Relaxed structures from a DFT study of the reaction H* + H* → H2(g) (recombinative desorption) at neighbouring atoms of two dimers in one row (Si-H and Si-H) on H-covered Si0.75Ge0.25(001)-2×1, strained to the lattice of Si (−1.0%)

They can include metastable forms and reference structures, such as a clean host or a free molecule. Learned potentials proposed many of the starting structures, and made any amorphous part.

A slab (Ge28H48Si84), relaxed in r2SCAN+rVV10 with the first 64 atoms held:
160
Lattice="15.3748 0 0 0 15.3748 0 0 0 25" pbc="T T F"
H 1.922 0.796 6.033
H 5.766 0.796 6.033
H 9.609 0.796 6.033
H 13.453 0.758 6
H 1.922 3.047 6.033
H 5.766 3.047 6.033
H 9.609 3.047 6.033
H 13.453 3.085 6
H 1.922 4.64 6.033
H 5.766 4.64 6.033
H 9.609 4.602 6
H 13.453 4.602 6
H 1.922 6.891 6.033
H 5.766 6.891 6.033
H 9.609 6.929 6
H 13.453 6.929 6
H 1.922 8.446 6
H 5.766 8.483 6.033
H 9.609 8.483 6.033
H 13.453 8.483 6.033
H 5.766 10.735 6.033
H 9.609 10.735 6.033
H 13.453 10.735 6.033
H 1.922 10.773 6
H 1.922 12.327 6.033
H 5.766 12.327 6.033
H 9.609 12.327 6.033
H 13.453 12.327 6.033
H 1.922 14.579 6.033
H 5.766 14.579 6.033
H 9.609 14.579 6.033
H 13.453 14.579 6.033
Si 1.922 1.922 7.009
Si 5.766 1.922 7.009
Si 9.609 1.922 7.009
Ge 13.453 1.922 7.009
Si 1.922 5.766 7.009
Si 5.766 5.766 7.009
Ge 9.609 5.766 7.009
Ge 13.453 5.766 7.009
Ge 1.922 9.609 7.009
Si 5.766 9.609 7.009
Si 9.609 9.609 7.009
Si 13.453 9.609 7.009
Si 1.922 13.453 7.009
Si 5.766 13.453 7.009
Si 9.609 13.453 7.009
Si 13.453 13.453 7.009
Si 0 1.922 8.391
Ge 3.844 1.922 8.391
Si 7.687 1.922 8.391
Si 11.531 1.922 8.391
Ge 0 5.766 8.391
Si 3.844 5.766 8.391
Si 7.687 5.766 8.391
Si 11.531 5.766 8.391
Si 0 9.609 8.391
Si 3.844 9.609 8.391
Si 7.687 9.609 8.391
Si 11.531 9.609 8.391
Ge 0 13.453 8.391
Ge 3.844 13.453 8.391
Si 7.687 13.453 8.391
Si 11.531 13.453 8.391
Si 7.633 3.846 9.74
Si 11.576 3.844 9.74
Si 7.681 11.53 9.741
Si 11.545 11.531 9.742
Si 7.657 0 9.759
Ge 11.563 -0.001 9.793
Si 15.347 0.025 9.778
Si 15.345 3.818 9.775
Si 3.858 3.868 9.769
Si 0.004 7.713 9.765
Si 3.866 7.69 9.752
Ge 7.654 7.686 9.795
Ge 11.546 7.689 9.78
Si 3.855 11.508 9.762
Si 15.371 11.506 9.764
Ge 3.873 15.371 9.842
Si 9.611 11.528 11.048
Si 1.883 0.006 11.106
Si 1.914 3.844 11.062
Ge 9.603 3.847 11.062
Si 1.933 7.691 11.062
Si 9.61 7.693 11.127
Si 1.926 11.522 11.066
Si 9.577 15.372 11.082
Si 13.485 0.009 11.24
Si 5.755 3.847 11.179
Si 13.447 3.808 11.195
Si 5.725 7.688 11.212
Ge 13.495 7.713 11.248
Ge 13.457 11.535 11.216
Ge 5.774 11.552 11.211
Si 5.809 15.353 11.246
Si 1.909 1.938 12.4
Si 9.605 1.903 12.411
Si 1.906 5.765 12.384
Si 9.626 5.777 12.435
Si 1.923 9.605 12.395
Si 9.627 9.629 12.408
Si 1.921 13.444 12.395
Si 9.593 13.443 12.375
Ge 5.738 1.933 12.637
Si 13.422 1.92 12.626
Ge 5.731 5.759 12.639
Si 13.494 13.477 12.632
Ge 13.463 5.721 12.666
Ge 5.769 9.588 12.677
Si 13.463 9.631 12.688
Si 5.785 13.469 12.667
Ge 0.071 1.938 13.926
Si 11.418 1.915 13.889
Si 3.694 1.952 13.903
Si 11.421 5.743 13.928
Si 0.135 5.764 13.917
Si 3.687 5.762 13.903
Si 0.118 9.613 13.902
Si 3.707 9.581 13.916
Si 7.835 9.622 13.923
Si 11.437 9.633 13.905
Si 0.117 13.44 13.899
Si 7.813 13.436 13.901
Si 3.742 13.457 13.875
Ge 11.447 13.461 13.89
Ge 7.794 1.901 13.959
Ge 7.797 5.797 13.962
Si 10.823 0.018 15.141
Si 3.121 3.856 15.144
Si 0.703 7.693 15.13
Si 3.106 7.674 15.137
Si 0.692 11.529 15.135
Si 8.419 11.537 15.139
Si 10.823 11.526 15.144
Si 0.687 15.347 15.142
Ge 3.127 0.002 15.155
Si 10.883 3.823 15.152
Si 0.724 3.873 15.172
Si 8.412 7.743 15.188
Ge 10.852 7.698 15.181
Ge 3.134 11.533 15.158
Si 8.424 15.319 15.161
Ge 8.449 3.843 15.255
H 11.386 0.013 16.524
H 11.483 3.8 16.518
H 3.696 3.856 16.521
H 0.149 7.693 16.516
H 3.655 7.664 16.525
H 0.138 11.527 16.521
H 7.871 11.547 16.528
H 11.372 11.539 16.532
H 0.141 15.332 16.53
H 0.177 3.887 16.56
H 11.434 7.716 16.601
H 7.87 7.761 16.577
H 3.7 11.552 16.585
H 7.888 15.292 16.554
H 3.698 15.37 16.579
H 7.907 3.839 16.692
